Relaxed structures from a DFT study of the W-terminated WC-type WC(0001) / fcc Rh(111) junction

They can include metastable forms and reference structures, such as a clean host or a free molecule. Learned potentials proposed many of the starting structures, and made any amorphous part.

The stack (C39Rh77W52), relaxed in r2SCAN under constraints:
168
Lattice="10.6258 0 0 -5.3129 9.2022 0 0 0 33" pbc="T T F"
W 1.635 0.472 6.5
W 9.4 1.18 6.5
W 6.539 1.888 6.5
W 3.678 2.595 6.5
W 0.817 3.303 6.5
W -2.043 4.011 6.5
W 5.722 4.719 6.5
W 2.861 5.427 6.5
W 0 6.135 6.5
W -2.861 6.843 6.5
W 4.904 7.551 6.5
W 2.043 8.258 6.5
W -0.817 8.966 6.5
C 0 0 7.912
C 7.765 0.708 7.912
C 4.904 1.416 7.912
C 2.043 2.124 7.912
C -0.817 2.831 7.912
C 6.948 3.539 7.912
C 4.087 4.247 7.912
C 1.226 4.955 7.912
C -1.635 5.663 7.912
C 6.13 6.371 7.912
C 3.269 7.079 7.912
C 0.409 7.786 7.912
C -2.452 8.494 7.912
W 1.635 0.472 9.324
W 9.4 1.18 9.324
W 6.539 1.888 9.324
W 3.678 2.595 9.324
W 0.817 3.303 9.324
W -2.043 4.011 9.324
W 5.722 4.719 9.324
W 2.861 5.427 9.324
W 0 6.135 9.324
W -2.861 6.843 9.324
W 4.904 7.551 9.324
W 2.043 8.258 9.324
W -0.817 8.966 9.324
C 7.764 0.707 10.733
C 4.904 1.417 10.732
C 2.045 2.123 10.733
C -0.817 2.829 10.733
C 6.949 3.539 10.732
C 4.089 4.249 10.733
C 1.226 4.955 10.732
C -1.636 5.662 10.733
C 6.131 6.372 10.734
C 3.269 7.08 10.733
C 0.406 7.787 10.733
C -2.454 8.495 10.734
C -5.312 9.201 10.734
W 1.635 0.473 12.157
W 9.398 1.174 12.155
W 6.539 1.887 12.154
W 3.682 2.601 12.155
W 0.819 3.302 12.153
W -2.041 4.006 12.155
W 5.727 4.721 12.155
W 2.862 5.43 12.153
W -0.003 6.134 12.153
W -2.861 6.843 12.157
W 4.904 7.55 12.158
W 2.037 8.259 12.155
W -0.822 8.97 12.155
C 7.76 0.701 13.56
C 4.902 1.424 13.56
C 2.051 2.132 13.562
C -0.81 2.819 13.558
C 6.957 3.537 13.56
C 4.095 4.26 13.558
C 1.226 4.955 13.555
C -1.632 5.653 13.562
C 6.136 6.375 13.568
C 3.26 7.081 13.563
C 0.394 7.787 13.558
C -2.459 8.498 13.568
C 5.314 9.196 13.569
W 1.634 0.489 14.965
W 9.398 1.16 14.961
W 6.54 1.887 14.962
W 3.689 2.628 14.964
W 0.827 3.306 14.954
W -2.021 3.987 14.964
W 5.742 4.726 14.96
W 2.853 5.435 14.955
W -0.006 6.126 14.954
W -2.849 6.837 14.964
W 4.892 7.543 14.965
W 2.011 8.251 14.965
W -0.835 8.979 14.961
Rh 7.774 0.69 16.971
Rh 4.889 1.42 16.968
Rh 2.131 2.209 17.012
Rh -0.685 2.714 17.021
Rh 6.96 3.549 16.971
Rh 4.125 4.426 17.018
Rh 1.219 4.962 17.026
Rh -1.625 5.557 17.01
Rh 6.145 6.429 17.022
Rh 3.167 7.117 17.008
Rh 0.233 7.733 17.02
Rh -2.524 8.474 17.02
Rh -5.265 9.157 17.021
Rh 1.167 3.431 19.294
Rh 2.549 5.705 19.298
Rh -0.105 5.765 19.295
Rh -4.109 8.034 19.323
Rh 2.536 1.093 19.367
Rh -0.151 1.18 19.362
Rh 3.832 3.358 19.36
Rh -1.508 3.494 19.355
Rh -2.817 5.747 19.364
Rh 5.156 5.693 19.365
Rh -1.398 8.03 19.366
Rh 1.28 8.055 19.364
Rh 3.887 8.063 19.366
Rh 5.213 1.115 19.454
Rh 7.843 1.172 19.451
Rh 6.481 3.419 19.451
Rh -0.128 4.209 21.541
Rh 2.522 4.195 21.542
Rh 1.21 6.497 21.542
Rh 1.206 1.899 21.551
Rh 3.853 1.879 21.578
Rh 6.513 1.901 21.612
Rh 9.182 1.92 21.582
Rh 5.161 4.202 21.582
Rh 7.826 4.214 21.576
Rh -1.458 6.496 21.551
Rh 3.855 6.507 21.552
Rh 6.5 6.508 21.567
Rh -2.782 8.784 21.567
Rh -0.115 8.782 21.583
Rh 2.551 8.81 21.58
Rh 5.2 8.81 21.568
Rh 1.202 0.367 23.747
Rh 3.859 0.367 23.747
Rh 6.515 0.367 23.747
Rh 9.172 0.367 23.747
Rh -0.126 2.667 23.747
Rh 2.531 2.667 23.747
Rh 5.187 2.667 23.747
Rh 7.844 2.667 23.747
Rh -1.454 4.968 23.747
Rh 1.202 4.968 23.747
Rh 3.859 4.968 23.747
Rh 6.515 4.968 23.747
Rh -2.782 7.268 23.747
Rh -0.126 7.268 23.747
Rh 2.531 7.268 23.747
Rh 5.187 7.268 23.747
Rh -0.126 1.134 25.955
Rh 2.531 1.134 25.955
Rh 5.187 1.134 25.955
Rh 7.844 1.134 25.955
Rh -1.454 3.434 25.955
Rh 1.202 3.434 25.955
Rh 3.859 3.434 25.955
Rh 6.515 3.434 25.955
Rh -2.782 5.735 25.955
Rh -0.126 5.735 25.955
Rh 2.531 5.735 25.955
Rh 5.187 5.735 25.955
Rh -4.11 8.035 25.955
Rh -1.454 8.035 25.955
Rh 1.202 8.035 25.955
Rh 3.859 8.035 25.955

The stack (C39Rh77W52), relaxed in r2SCAN under constraints:
168
Lattice="10.6258 0 0 -5.3129 9.2022 0 0 0 33" pbc="T T F"
W 1.635 0.472 6.5
W 9.4 1.18 6.5
W 6.539 1.888 6.5
W 3.678 2.595 6.5
W 0.817 3.303 6.5
W -2.043 4.011 6.5
W 5.722 4.719 6.5
W 2.861 5.427 6.5
W 0 6.135 6.5
W -2.861 6.843 6.5
W 4.904 7.551 6.5
W 2.043 8.258 6.5
W -0.817 8.966 6.5
C 0 0 7.912
C 7.765 0.708 7.912
C 4.904 1.416 7.912
C 2.043 2.124 7.912
C -0.817 2.831 7.912
C 6.948 3.539 7.912
C 4.087 4.247 7.912
C 1.226 4.955 7.912
C -1.635 5.663 7.912
C 6.13 6.371 7.912
C 3.269 7.079 7.912
C 0.409 7.786 7.912
C -2.452 8.494 7.912
W 1.635 0.472 9.324
W 9.4 1.18 9.324
W 6.539 1.888 9.324
W 3.678 2.595 9.324
W 0.817 3.303 9.324
W -2.043 4.011 9.324
W 5.722 4.719 9.324
W 2.861 5.427 9.324
W 0 6.135 9.324
W -2.861 6.843 9.324
W 4.904 7.551 9.324
W 2.043 8.258 9.324
W -0.817 8.966 9.324
C 0.001 0.001 10.732
C 7.766 0.707 10.733
C 4.904 1.413 10.733
C 2.045 2.124 10.733
C -0.816 2.833 10.732
C 6.947 3.539 10.732
C 4.086 4.247 10.734
C 1.227 4.956 10.734
C -1.636 5.664 10.733
C 6.128 6.372 10.733
C 3.269 7.078 10.734
C 0.409 7.785 10.734
C -2.453 8.494 10.732
W 1.637 0.474 12.154
W 9.403 1.184 12.153
W 6.54 1.884 12.153
W 3.682 2.592 12.156
W 0.822 3.306 12.155
W -2.045 4.013 12.153
W 5.718 4.72 12.154
W 2.861 5.427 12.158
W -0.003 6.133 12.157
W -2.867 6.844 12.155
W 4.902 7.556 12.156
W 2.043 8.257 12.156
W -0.818 8.96 12.155
C 0.002 0.012 13.56
C 7.772 0.711 13.558
C 4.913 1.402 13.559
C 2.055 2.127 13.561
C -0.814 2.841 13.556
C 6.945 3.537 13.555
C 4.09 4.241 13.566
C 1.227 4.958 13.569
C -1.648 5.663 13.562
C 6.117 6.375 13.56
C 3.266 7.082 13.568
C 0.409 7.775 13.565
C -2.455 8.491 13.56
W 1.642 0.484 14.963
W 9.407 1.207 14.958
W 6.552 1.881 14.954
W 3.707 2.578 14.967
W 0.828 3.309 14.959
W -2.057 4.011 14.955
W 5.719 4.714 14.956
W 2.867 5.425 14.964
W -0.021 6.119 14.967
W -2.891 6.841 14.964
W 4.892 7.575 14.963
W 2.043 8.266 14.961
W -0.814 8.943 14.962
Rh 0.017 0.061 16.984
Rh 7.862 0.742 17.015
Rh 5.027 1.285 17.019
Rh 2.063 2.19 16.984
Rh -0.805 2.974 17.02
Rh 6.913 3.495 17.025
Rh 4.084 4.182 17.005
Rh 1.224 5.001 17.021
Rh -1.779 5.664 17.013
Rh 5.975 6.327 17.008
Rh 3.246 7.079 17.023
Rh 0.483 7.714 17.01
Rh -2.45 8.488 16.958
Rh 9.53 1.723 19.317
Rh 6.86 1.817 19.289
Rh 5.587 4.123 19.323
Rh 8.262 4.085 19.29
Rh 1.59 6.411 19.331
Rh 1.547 1.751 19.434
Rh 4.186 1.839 19.388
Rh 0.245 4.058 19.352
Rh 2.875 4.089 19.36
Rh -3.648 6.402 19.383
Rh -1.028 6.426 19.385
Rh 4.282 6.378 19.362
Rh 2.903 8.673 19.353
Rh 5.587 8.654 19.439
Rh 0.226 8.759 19.378
Rh -2.398 8.713 19.462
Rh 5.566 2.569 21.548
Rh 8.222 2.556 21.535
Rh 6.907 4.853 21.549
Rh 1.575 0.248 21.607
Rh 9.549 0.244 21.565
Rh 4.245 0.28 21.59
Rh 6.902 0.266 21.553
Rh 0.236 2.558 21.571
Rh 2.886 2.57 21.58
Rh -1.068 4.863 21.55
Rh 1.574 4.87 21.566
Rh 4.232 4.851 21.558
Rh 5.576 7.133 21.583
Rh -2.378 7.161 21.589
Rh 0.276 7.175 21.572
Rh 2.918 7.151 21.566
Rh 0.257 1.025 23.747
Rh 2.913 1.025 23.747
Rh 5.57 1.025 23.747
Rh 8.226 1.025 23.747
Rh -1.071 3.326 23.747
Rh 1.585 3.326 23.747
Rh 4.242 3.326 23.747
Rh 6.898 3.326 23.747
Rh -2.4 5.627 23.747
Rh 0.257 5.627 23.747
Rh 2.913 5.627 23.747
Rh 5.57 5.627 23.747
Rh -3.728 7.927 23.747
Rh -1.071 7.927 23.747
Rh 1.585 7.927 23.747
Rh 4.242 7.927 23.747
Rh 1.585 1.792 25.956
Rh 4.242 1.792 25.956
Rh 6.898 1.792 25.956
Rh 9.554 1.792 25.956
Rh 0.257 4.093 25.956
Rh 2.913 4.093 25.956
Rh 5.57 4.093 25.956
Rh 8.226 4.093 25.956
Rh -1.071 6.393 25.956
Rh 1.585 6.393 25.956
Rh 4.242 6.393 25.956
Rh 6.898 6.393 25.956
Rh -2.4 8.694 25.956
Rh 0.257 8.694 25.956
Rh 2.913 8.694 25.956
Rh 5.57 8.694 25.956

The stack (C39Rh77W52), relaxed in r2SCAN under constraints:
168
Lattice="10.6258 0 0 -5.3129 9.2022 0 0 0 33" pbc="T T F"
W 1.635 0.472 6.5
W 9.4 1.18 6.5
W 6.539 1.888 6.5
W 3.678 2.595 6.5
W 0.817 3.303 6.5
W -2.043 4.011 6.5
W 5.722 4.719 6.5
W 2.861 5.427 6.5
W 0 6.135 6.5
W -2.861 6.843 6.5
W 4.904 7.551 6.5
W 2.043 8.258 6.5
W -0.817 8.966 6.5
C 0 0 7.912
C 7.765 0.708 7.912
C 4.904 1.416 7.912
C 2.043 2.124 7.912
C -0.817 2.831 7.912
C 6.948 3.539 7.912
C 4.087 4.247 7.912
C 1.226 4.955 7.912
C -1.635 5.663 7.912
C 6.13 6.371 7.912
C 3.269 7.079 7.912
C 0.409 7.786 7.912
C -2.452 8.494 7.912
W 1.635 0.472 9.324
W 9.4 1.18 9.324
W 6.539 1.888 9.324
W 3.678 2.595 9.324
W 0.817 3.303 9.324
W -2.043 4.011 9.324
W 5.722 4.719 9.324
W 2.861 5.427 9.324
W 0 6.135 9.324
W -2.861 6.843 9.324
W 4.904 7.551 9.324
W 2.043 8.258 9.324
W -0.817 8.966 9.324
C -0.001 0.001 10.734
C 7.765 0.707 10.734
C 4.903 1.415 10.733
C 2.043 2.125 10.733
C -0.816 2.831 10.733
C 6.948 3.537 10.733
C 4.088 4.247 10.733
C 1.228 4.957 10.733
C -1.635 5.663 10.731
C 6.129 6.37 10.733
C 3.27 7.079 10.734
C 0.409 7.788 10.733
C -2.454 8.495 10.733
W 1.63 0.476 12.155
W 9.399 1.181 12.157
W 6.537 1.882 12.155
W 3.678 2.595 12.155
W 0.82 3.309 12.155
W -2.042 4.01 12.153
W 5.724 4.714 12.155
W 2.867 5.428 12.155
W 0.001 6.137 12.153
W -2.863 6.843 12.153
W 4.905 7.551 12.156
W 2.043 8.258 12.157
W -0.823 8.966 12.155
C 10.619 0.005 13.567
C 7.764 0.702 13.568
C 4.897 1.408 13.562
C 2.04 2.133 13.561
C -0.812 2.84 13.562
C 6.953 3.528 13.558
C 4.097 4.244 13.561
C 1.234 4.967 13.558
C -1.635 5.664 13.553
C 6.134 6.362 13.561
C 3.277 7.081 13.567
C 0.4 7.788 13.562
C -2.466 8.495 13.558
W 1.619 0.486 14.96
W 9.396 1.198 14.963
W 6.533 1.869 14.96
W 3.677 2.594 14.963
W 0.825 3.335 14.965
W -2.036 4.017 14.956
W 5.743 4.698 14.965
W 2.883 5.431 14.961
W -0.007 6.142 14.956
W -2.864 6.834 14.956
W 4.919 7.546 14.962
W 2.033 8.249 14.962
W -0.847 8.956 14.964
Rh 7.801 0.646 17.024
Rh 4.909 1.385 16.974
Rh 2.014 2.129 16.969
Rh -0.75 2.906 17.01
Rh 7.081 3.405 17.019
Rh 4.11 4.252 16.971
Rh 1.28 5.149 17.017
Rh -1.637 5.675 17.027
Rh 6.145 6.277 17.01
Rh 3.307 7.145 17.021
Rh 0.328 7.823 17.006
Rh -2.641 8.448 17.02
Rh 5.229 9.198 17.02
Rh -1.673 4.157 19.308
Rh 6.269 4.221 19.348
Rh -0.302 6.442 19.309
Rh -2.963 6.492 19.305
Rh 3.666 8.764 19.31
Rh -0.31 1.815 19.367
Rh 7.629 1.905 19.356
Rh 0.989 4.09 19.36
Rh 2.308 6.425 19.36
Rh 4.951 6.486 19.362
Rh -4.25 8.767 19.36
Rh -1.573 8.79 19.357
Rh 1.044 8.798 19.361
Rh 2.364 1.847 19.455
Rh 4.999 1.904 19.451
Rh 3.633 4.159 19.454
Rh -1.646 5.7 21.545
Rh 1.012 1.089 21.577
Rh 3.685 1.092 21.596
Rh 6.331 1.107 21.575
Rh 8.974 1.1 21.555
Rh -0.338 3.39 21.559
Rh 2.323 3.391 21.598
Rh 4.994 3.422 21.596
Rh 7.642 3.418 21.558
Rh 0.998 5.683 21.559
Rh 3.658 5.707 21.577
Rh 6.326 5.722 21.556
Rh -2.952 7.999 21.559
Rh -0.301 7.988 21.557
Rh 2.34 7.997 21.554
Rh 5 8.005 21.554
Rh 2.337 0.333 23.746
Rh 4.994 0.333 23.746
Rh 7.65 0.333 23.746
Rh 10.307 0.333 23.746
Rh 1.009 2.633 23.746
Rh 3.666 2.633 23.746
Rh 6.322 2.633 23.746
Rh 8.978 2.633 23.746
Rh -0.319 4.934 23.746
Rh 2.337 4.934 23.746
Rh 4.994 4.934 23.746
Rh 7.65 4.934 23.746
Rh -1.647 7.234 23.746
Rh 1.009 7.234 23.746
Rh 3.666 7.234 23.746
Rh 6.322 7.234 23.746
Rh -0.319 1.866 25.954
Rh 2.337 1.866 25.954
Rh 4.994 1.866 25.954
Rh 7.65 1.866 25.954
Rh -1.647 4.167 25.954
Rh 1.009 4.167 25.954
Rh 3.666 4.167 25.954
Rh 6.322 4.167 25.954
Rh -2.975 6.468 25.954
Rh -0.319 6.468 25.954
Rh 2.337 6.468 25.954
Rh 4.994 6.468 25.954
Rh -4.304 8.768 25.954
Rh -1.647 8.768 25.954
Rh 1.009 8.768 25.954
Rh 3.666 8.768 25.954

The stack (C39Rh80W52), relaxed in r2SCAN under constraints:
171
Lattice="10.6258 0 0 -5.3129 9.2022 0 0 0 33" pbc="T T F"
W 1.635 0.472 6.5
W 9.4 1.18 6.5
W 6.539 1.888 6.5
W 3.678 2.595 6.5
W 0.817 3.303 6.5
W -2.043 4.011 6.5
W 5.722 4.719 6.5
W 2.861 5.427 6.5
W 0 6.135 6.5
W -2.861 6.843 6.5
W 4.904 7.551 6.5
W 2.043 8.258 6.5
W -0.817 8.966 6.5
C 0 0 7.912
C 7.765 0.708 7.912
C 4.904 1.416 7.912
C 2.043 2.124 7.912
C -0.817 2.831 7.912
C 6.948 3.539 7.912
C 4.087 4.247 7.912
C 1.226 4.955 7.912
C -1.635 5.663 7.912
C 6.13 6.371 7.912
C 3.269 7.079 7.912
C 0.409 7.786 7.912
C -2.452 8.494 7.912
W 1.635 0.472 9.324
W 9.4 1.18 9.324
W 6.539 1.888 9.324
W 3.678 2.595 9.324
W 0.817 3.303 9.324
W -2.043 4.011 9.324
W 5.722 4.719 9.324
W 2.861 5.427 9.324
W 0 6.135 9.324
W -2.861 6.843 9.324
W 4.904 7.551 9.324
W 2.043 8.258 9.324
W -0.817 8.966 9.324
C 0 0.005 10.732
C 7.761 0.705 10.737
C 4.904 1.416 10.745
C 2.047 2.132 10.741
C -0.816 2.833 10.74
C 6.952 3.533 10.741
C 4.092 4.245 10.739
C 1.225 4.957 10.74
C -1.636 5.662 10.74
C 6.134 6.369 10.732
C 3.267 7.076 10.732
C 0.4 7.786 10.74
C -2.454 8.499 10.738
W 1.629 0.49 12.15
W 9.395 1.175 12.148
W 2.869 5.427 12.149
W -2.865 6.849 12.149
W 4.905 7.551 12.138
W 2.032 8.245 12.148
W 6.539 1.874 12.16
W 3.688 2.603 12.161
W 0.823 3.311 12.157
W -2.041 4.004 12.157
W 5.739 4.715 12.151
W -0.008 6.136 12.156
W -0.83 8.971 12.159
C 10.61 0.003 13.543
C 6.135 6.384 13.544
C 3.28 7.069 13.542
C 7.761 0.654 13.559
C 4.9 1.412 13.613
C 2.06 2.156 13.593
C -0.812 2.81 13.572
C 6.965 3.506 13.593
C 4.136 4.27 13.566
C 1.247 4.973 13.573
C -1.657 5.67 13.577
C 0.377 7.783 13.585
C -2.5 8.525 13.565
W 4.905 7.558 14.931
W 1.525 0.545 14.957
W 9.344 1.128 14.958
W 6.573 1.79 14.97
W 3.73 2.673 14.972
W 0.811 3.356 14.962
W -2.003 3.987 14.962
W 5.837 4.777 14.958
W 2.942 5.418 14.959
W -0.034 6.11 14.962
W -2.886 6.913 14.961
W 2.039 8.135 14.954
W -0.907 8.956 14.968
Rh 7.629 0.114 17.14
Rh -0.415 4.526 17.15
Rh 6.173 6.722 17.078
Rh 3.516 6.913 17.07
Rh 5.015 9.111 17.071
Rh 0.951 2.158 17.19
Rh 8.904 2.336 17.2
Rh 2.134 4.476 17.206
Rh 4.698 4.486 17.153
Rh 7.515 4.537 17.189
Rh -1.637 6.769 17.204
Rh 0.947 6.889 17.186
Rh -2.935 8.978 17.165
Rh 6.166 2.324 17.322
Rh -0.305 9.166 17.328
Rh 3.539 2.131 17.35
Rh -0.396 2.979 19.443
Rh -1.751 5.289 19.443
Rh 0.92 5.312 19.444
Rh 4.902 7.591 19.406
Rh 0.939 0.645 19.455
Rh 3.583 0.643 19.507
Rh 6.274 0.73 19.501
Rh 8.928 0.699 19.45
Rh 2.229 2.977 19.469
Rh 4.856 3.009 19.505
Rh 7.556 3.015 19.46
Rh 3.544 5.323 19.453
Rh 6.183 5.295 19.452
Rh -3.078 7.552 19.452
Rh -0.385 7.598 19.46
Rh 2.273 7.633 19.451
Rh 2.247 1.444 21.677
Rh -0.399 1.458 21.666
Rh 4.904 1.46 21.69
Rh 7.574 1.472 21.677
Rh -1.738 3.764 21.66
Rh 0.912 3.758 21.662
Rh 3.555 3.765 21.679
Rh 6.219 3.764 21.675
Rh -3.071 6.048 21.666
Rh -0.407 6.059 21.661
Rh 2.237 6.07 21.667
Rh 4.889 6.062 21.664
Rh -4.392 8.345 21.666
Rh -1.734 8.342 21.678
Rh 0.93 8.371 21.673
Rh 3.584 8.369 21.664
Rh 0.92 2.226 23.853
Rh 3.576 2.226 23.853
Rh 6.232 2.226 23.853
Rh 8.889 2.226 23.853
Rh -0.409 4.526 23.853
Rh 2.248 4.526 23.853
Rh 4.904 4.526 23.853
Rh 7.561 4.526 23.853
Rh -1.737 6.827 23.853
Rh 0.92 6.827 23.853
Rh 3.576 6.827 23.853
Rh 6.232 6.827 23.853
Rh -3.065 9.127 23.853
Rh -0.409 9.127 23.853
Rh 2.248 9.127 23.853
Rh 4.904 9.127 23.853
Rh 0.92 0.692 26.061
Rh 3.576 0.692 26.061
Rh 6.232 0.692 26.061
Rh 8.889 0.692 26.061
Rh -0.409 2.992 26.061
Rh 2.248 2.992 26.061
Rh 4.904 2.992 26.061
Rh 7.561 2.992 26.061
Rh -1.737 5.293 26.061
Rh 0.92 5.293 26.061
Rh 3.576 5.293 26.061
Rh 6.232 5.293 26.061
Rh -3.065 7.594 26.061
Rh -0.409 7.594 26.061
Rh 2.248 7.594 26.061
Rh 4.904 7.594 26.061

The stack (C39Rh78W52), relaxed in r2SCAN under constraints:
169
Lattice="10.6258 0 0 -5.3129 9.2022 0 0 0 33" pbc="T T F"
W 1.635 0.472 6.5
W 9.4 1.18 6.5
W 6.539 1.888 6.5
W 3.678 2.595 6.5
W 0.817 3.303 6.5
W -2.043 4.011 6.5
W 5.722 4.719 6.5
W 2.861 5.427 6.5
W 0 6.135 6.5
W -2.861 6.843 6.5
W 4.904 7.551 6.5
W 2.043 8.258 6.5
W -0.817 8.966 6.5
C 0 0 7.912
C 7.765 0.708 7.912
C 4.904 1.416 7.912
C 2.043 2.124 7.912
C -0.817 2.831 7.912
C 6.948 3.539 7.912
C 4.087 4.247 7.912
C 1.226 4.955 7.912
C -1.635 5.663 7.912
C 6.13 6.371 7.912
C 3.269 7.079 7.912
C 0.409 7.786 7.912
C -2.452 8.494 7.912
W 1.635 0.472 9.324
W 9.4 1.18 9.324
W 6.539 1.888 9.324
W 3.678 2.595 9.324
W 0.817 3.303 9.324
W -2.043 4.011 9.324
W 5.722 4.719 9.324
W 2.861 5.427 9.324
W 0 6.135 9.324
W -2.861 6.843 9.324
W 4.904 7.551 9.324
W 2.043 8.258 9.324
W -0.817 8.966 9.324
C 0 0.006 10.734
C 7.764 0.71 10.735
C 4.904 1.413 10.737
C 2.045 2.125 10.737
C -0.82 2.835 10.739
C 6.952 3.54 10.739
C 4.092 4.244 10.733
C 1.225 4.953 10.735
C -1.637 5.659 10.739
C 6.133 6.371 10.734
C 3.269 7.079 10.727
C 0.404 7.784 10.733
C -2.454 8.496 10.737
W 2.865 5.424 12.141
W 4.904 7.556 12.142
W 2.039 8.256 12.142
W 1.632 0.481 12.157
W 9.395 1.187 12.155
W 6.539 1.886 12.155
W 3.687 2.593 12.156
W 0.819 3.304 12.156
W -2.043 4.011 12.168
W 5.73 4.72 12.153
W -0.004 6.127 12.154
W -2.862 6.844 12.156
W -0.824 8.96 12.157
C 7.758 0.703 13.545
C 1.234 4.951 13.545
C 6.13 6.379 13.544
C 3.27 7.078 13.533
C 10.61 0.008 13.564
C 4.904 1.392 13.576
C 2.065 2.134 13.577
C -0.819 2.839 13.6
C 6.954 3.537 13.597
C 4.102 4.256 13.562
C -1.64 5.659 13.598
C 0.41 7.769 13.563
C -2.472 8.507 13.577
W 2.862 5.442 14.93
W 4.89 7.542 14.93
W 2.057 8.25 14.931
W 1.599 0.504 14.97
W 9.368 1.155 14.962
W 6.524 1.84 14.962
W 3.726 2.61 14.966
W 0.868 3.314 14.963
W -2.047 4.013 14.996
W 5.717 4.759 14.96
W 0.037 6.119 14.962
W -2.894 6.881 14.963
W -0.827 8.92 14.969
Rh 7.652 0.609 17.035
Rh 4.837 1.138 17.04
Rh 2.334 2.202 17.042
Rh 4.063 4.482 17.014
Rh 1.366 4.907 17.034
Rh 6.102 6.512 17.036
Rh 3.269 7.073 17.021
Rh 0.627 7.691 17.016
Rh -2.656 8.7 17.041
Rh 5.114 9.051 17.017
Rh -0.277 2.388 17.06
Rh 6.325 3.306 17.054
Rh -1.527 6.327 17.055
Rh -2.024 3.998 17.548
Rh 0.66 0.953 19.321
Rh 4.618 3.196 19.325
Rh -0.737 7.845 19.334
Rh 3.285 0.931 19.355
Rh 5.989 0.911 19.395
Rh 8.659 0.929 19.427
Rh 1.948 3.285 19.402
Rh 3.251 5.542 19.359
Rh 5.909 5.48 19.428
Rh 0.598 5.584 19.433
Rh -3.399 7.797 19.396
Rh 4.619 7.8 19.357
Rh 1.976 7.856 19.358
Rh -0.658 3.241 19.526
Rh 7.258 3.189 19.522
Rh -2.059 5.561 19.524
Rh -0.683 1.691 21.633
Rh 1.966 1.702 21.602
Rh 4.608 1.684 21.6
Rh 7.277 1.678 21.624
Rh 0.637 4.016 21.627
Rh 3.289 3.993 21.589
Rh 5.924 3.982 21.631
Rh -3.381 6.298 21.626
Rh -0.709 6.319 21.634
Rh 1.951 6.309 21.606
Rh 4.602 6.291 21.605
Rh -4.687 8.606 21.588
Rh -2.042 8.607 21.601
Rh 0.618 8.596 21.589
Rh 3.292 8.595 21.604
Rh -2.031 3.997 21.675
Rh 1.955 0.164 23.797
Rh 4.612 0.164 23.797
Rh 7.268 0.164 23.797
Rh 9.925 0.164 23.797
Rh 0.627 2.464 23.797
Rh 3.283 2.464 23.797
Rh 5.94 2.464 23.797
Rh 8.596 2.464 23.797
Rh -0.701 4.765 23.797
Rh 1.955 4.765 23.797
Rh 4.612 4.765 23.797
Rh 7.268 4.765 23.797
Rh -2.029 7.065 23.797
Rh 0.627 7.065 23.797
Rh 3.283 7.065 23.797
Rh 5.94 7.065 23.797
Rh 0.627 0.93 26.005
Rh 3.283 0.93 26.005
Rh 5.94 0.93 26.005
Rh 8.596 0.93 26.005
Rh -0.701 3.231 26.005
Rh 1.955 3.231 26.005
Rh 4.612 3.231 26.005
Rh 7.268 3.231 26.005
Rh -2.029 5.531 26.005
Rh 0.627 5.531 26.005
Rh 3.283 5.531 26.005
Rh 5.94 5.531 26.005
Rh -3.358 7.832 26.005
Rh -0.701 7.832 26.005
Rh 1.955 7.832 26.005
Rh 4.612 7.832 26.005
